Relaxed structures: Fm-3m RbF(100) on P-4m2 AlInP2(100) [zincblende (110)]

3 cells of RbF(100) on 2 of AlInP2(100), with [011] along [010]; the film is strained by +1.2% and −4.0% in the plane and +0.8% along its normal. The learned potential PET-MAD placed the film on the substrate, for up to three pairs of terminations. DFT then relaxed up to 6 Å on each side of the interface, with the rest of the substrate held and the rest of the film rigid, and the same atoms of each slab alone.

The interface (10 Al, 21 F, 10 In, 20 P and 21 Rb atoms), relaxed in r2SCAN+rVV10:
82
Lattice="3.9996 0 0 0 11.3759 0 0 0 51.84" pbc="T T F"
P 3.997 1.447 6.717
P 3.997 7.135 6.717
Al 1.998 2.474 7.391
Al 1.998 8.162 7.391
In 0.002 0.021 8.842
In 0.002 5.709 8.842
P 2 4.163 9.009
P 2 9.851 9.009
P 0.001 1.526 10.929
P 0.001 7.214 10.929
Al 2.001 2.829 10.986
Al 2.001 8.517 10.986
In 0 0 12.958
P 2 4.138 12.958
In 0 5.688 12.958
P 2 9.826 12.958
P 0 1.55 14.958
Al 2 2.844 14.958
P 0 7.238 14.958
Al 2 8.532 14.958
In 0 0 16.958
P 2 4.138 16.958
In 0 5.688 16.958
P 2 9.826 16.958
P 0 1.55 18.957
Al 2 2.844 18.957
P 0 7.238 18.957
Al 2 8.532 18.957
P 1.999 4.182 20.921
In 0 11.328 20.908
In 0 5.737 21.015
P 2 9.77 20.984
P 0 1.599 22.853
Al 2 2.898 22.918
Al 1.999 8.506 23.046
P 3.999 7.198 23.122
In 3.999 11.097 24.445
In 0.001 5.355 24.925
P 2 3.874 25.012
P 1.999 9.782 25.053
F 0.003 6.06 26.999
Rb 2.006 7.967 27.89
Rb 2.006 0.317 28.153
Rb 2.006 4.048 28.217
F 0.006 2.256 28.44
F 0.006 9.763 28.372
F 2.007 7.716 30.896
F 2.007 4.086 31.026
Rb 0.007 9.693 31.02
F 2.007 0.217 31.053
Rb 0.007 2.094 31.088
Rb 0.007 5.921 31.094
Rb 2.008 0.203 33.851
F 0.008 2.099 33.851
Rb 2.008 3.995 33.851
F 0.008 5.891 33.851
Rb 2.008 7.787 33.851
F 0.008 9.683 33.851
F 2.008 0.203 36.667
Rb 0.008 2.099 36.667
F 2.008 3.995 36.667
Rb 0.008 5.891 36.667
F 2.008 7.787 36.667
Rb 0.008 9.683 36.667
Rb 2.008 0.203 39.484
F 0.008 2.099 39.484
Rb 2.008 3.995 39.484
F 0.008 5.891 39.484
Rb 2.008 7.787 39.484
F 0.008 9.683 39.484
F 2.012 0.211 42.33
Rb 0.016 2.107 42.296
F 2.012 4.003 42.33
Rb 0.016 5.899 42.296
F 2.012 7.795 42.33
Rb 0.016 9.691 42.296
Rb 2.007 0.205 45.123
F 0.007 2.1 45.063
Rb 2.007 3.997 45.123
F 0.007 5.892 45.063
Rb 2.007 7.789 45.123
F 0.007 9.684 45.063

The strained slab of Fm-3m RbF(100) alone (21 F and 21 Rb atoms), relaxed in r2SCAN+rVV10:
42
Lattice="3.9996 0 0 0 11.3759 0 0 0 30.24" pbc="T T F"
Rb 2.01 0.175 6.663
F 0.01 2.071 6.724
Rb 2.01 3.967 6.663
F 0.01 5.863 6.724
Rb 2.01 7.759 6.663
F 0.01 9.655 6.724
F 2.01 0.176 9.463
Rb 0.011 2.071 9.494
F 2.01 3.968 9.463
Rb 0.011 5.862 9.494
F 2.01 7.76 9.463
Rb 0.011 9.655 9.494
Rb 2.011 0.173 12.304
F 0.011 2.069 12.304
Rb 2.011 3.965 12.304
F 0.011 5.861 12.304
Rb 2.011 7.757 12.304
F 0.011 9.653 12.304
F 2.011 0.173 15.121
Rb 0.011 2.069 15.121
F 2.011 3.965 15.121
Rb 0.011 5.861 15.121
F 2.011 7.757 15.121
Rb 0.011 9.653 15.121
Rb 2.011 0.173 17.938
F 0.011 2.069 17.938
Rb 2.011 3.965 17.938
F 0.011 5.861 17.938
Rb 2.011 7.757 17.938
F 0.011 9.653 17.938
Rb 0.019 2.078 20.75
Rb 0.019 5.87 20.75
Rb 0.019 9.662 20.75
F 2.014 0.181 20.783
F 2.014 3.973 20.783
F 2.014 7.765 20.783
F 0.01 2.071 23.517
F 0.01 5.862 23.517
F 0.01 9.654 23.517
Rb 2.01 0.175 23.577
Rb 2.01 3.967 23.577
Rb 2.01 7.759 23.577

The interface (10 Al, 21 F, 10 In, 20 P and 21 Rb atoms), relaxed in r2SCAN+rVV10:
82
Lattice="3.9996 0 0 0 11.3759 0 0 0 51.84" pbc="T T F"
P 1.995 3.938 6.624
P 1.995 9.625 6.624
In 3.994 5.266 7.206
In 3.994 10.954 7.206
Al 2.001 2.82 8.713
Al 2.001 8.508 8.713
P 0 1.528 8.762
P 0 7.216 8.762
P 2.001 4.105 10.755
In 0.002 5.67 10.802
P 2.001 9.793 10.755
In 0.002 11.358 10.802
P 0 1.55 12.77
Al 2 2.844 12.77
P 0 7.238 12.77
Al 2 8.532 12.77
In 0 0 14.77
P 2 4.138 14.77
In 0 5.688 14.77
P 2 9.826 14.77
P 0 1.55 16.77
Al 2 2.844 16.77
P 0 7.238 16.77
Al 2 8.532 16.77
In 0 0 18.77
P 2 4.138 18.77
In 0 5.688 18.77
P 2 9.826 18.77
Al 2.002 8.518 20.748
P 0.001 1.526 20.805
Al 2.001 2.837 20.758
P 0.002 7.207 20.808
P 2.004 9.839 22.738
P 2.003 4.16 22.759
In 0.004 0.016 22.881
In 0.004 5.713 22.899
Al 2.005 2.49 24.412
Al 2.005 8.155 24.368
P 0.005 1.424 25.005
P 0.005 7.13 25.043
F 2.07 3.428 28.127
Rb 0.07 5.353 28.2
F 2.069 7.258 28.327
Rb 0.07 9.14 28.291
Rb 0.073 1.518 28.375
F 2.071 11.005 28.396
Rb 2.082 3.454 31.049
F 0.082 5.323 31.044
F 0.082 1.565 31.126
Rb 2.082 7.229 31.081
F 0.082 9.126 31.092
Rb 2.082 11.017 31.126
Rb 0.087 1.544 33.897
F 2.087 3.44 33.897
Rb 0.087 5.336 33.897
F 2.087 7.232 33.897
Rb 0.087 9.128 33.897
F 2.087 11.024 33.897
F 0.087 1.544 36.714
Rb 2.087 3.44 36.714
F 0.087 5.336 36.714
Rb 2.087 7.232 36.714
F 0.087 9.128 36.714
Rb 2.087 11.024 36.714
Rb 0.087 1.544 39.53
F 2.087 3.44 39.53
Rb 0.087 5.336 39.53
F 2.087 7.232 39.53
Rb 0.087 9.128 39.53
F 2.087 11.024 39.53
Rb 2.095 3.449 42.343
Rb 2.095 7.241 42.343
Rb 2.095 11.033 42.343
F 0.091 1.552 42.376
F 0.091 5.344 42.376
F 0.091 9.136 42.376
F 2.086 3.441 45.109
F 2.086 7.233 45.109
F 2.086 11.025 45.109
Rb 0.087 1.546 45.169
Rb 0.087 5.338 45.169
Rb 0.087 9.13 45.169
